Relaxed crystal structures

SmAu2In (Fm-3m), relaxed in r2SCAN:
{"group": "Fm-3m", "cell": {"a": 7.028}, "sites": [["Sm", "4a", 0, 0, 0], ["In", "4b", 0.5, 0.5, 0.5], ["Au", "8c", 0.25, 0.25, 0.25]]}

SmInSn2 (P4/mmm), relaxed in r2SCAN:
{"group": "P4/mmm", "cell": {"a": 4.734, "c": 4.646}, "sites": [["Sm", "1a", 0, 0, 0], ["In", "1c", 0.5, 0.5, 0], ["Sn", "2e", 0, 0.5, 0.5]]}

SmInSn2 (P4/mmm), relaxed in PBEsol:
{"group": "P4/mmm", "cell": {"a": 4.705, "c": 4.537}, "sites": [["Sm", "1a", 0, 0, 0], ["In", "1c", 0.5, 0.5, 0], ["Sn", "2e", 0, 0.5, 0.5]]}

SmTlPb2 (Cmcm), relaxed in r2SCAN:
{"group": "Cmcm", "cell": {"a": 4.607, "b": 22.879, "c": 4.526}, "sites": [["Sm", "4c", 0, 0.0727, 0.25], ["Pb", "4c", 0, 0.4512, 0.25], ["Pb", "4c", 0, 0.6786, 0.25], ["Tl", "4c", 0, 0.8117, 0.25]]}
